Relaxed crystal structures

Bi4GaTe7 (P-3m1), relaxed in r2SCAN+rVV10:
{"group": "P-3m1", "cell": {"a": 4.332, "c": 24.499}, "sites": [["Bi", "2d", "1/3", "2/3", 0.1514], ["Bi", "2d", "1/3", "2/3", 0.4156], ["Ga", "1a", 0, 0, 0], ["Te", "1b", 0, 0, 0.5], ["Te", "2c", 0, 0, 0.223], ["Te", "2d", "1/3", "2/3", 0.6557], ["Te", "2d", "1/3", "2/3", 0.9338]]}

LiCa3Te4 (Pm-3m), relaxed in r2SCAN+rVV10:
{"group": "Pm-3m", "cell": {"a": 6.277}, "sites": [["Li", "1a", 0, 0, 0], ["Ca", "3c", 0, 0.5, 0.5], ["Te", "1b", 0.5, 0.5, 0.5], ["Te", "3d", 0.5, 0, 0]]}
